Relaxed crystal structures

UMnC2 (Pnma), relaxed in PBE:
{"group": "Pnma", "cell": {"a": 5.435, "b": 3.17, "c": 10.565}, "sites": [["U", "4c", 0.0788, 0.25, 0.1421], ["Mn", "4c", 0.4212, 0.25, 0.9033], ["C", "4c", 0.1658, 0.25, 0.7526], ["C", "4c", 0.7198, 0.25, 0.0118]]}
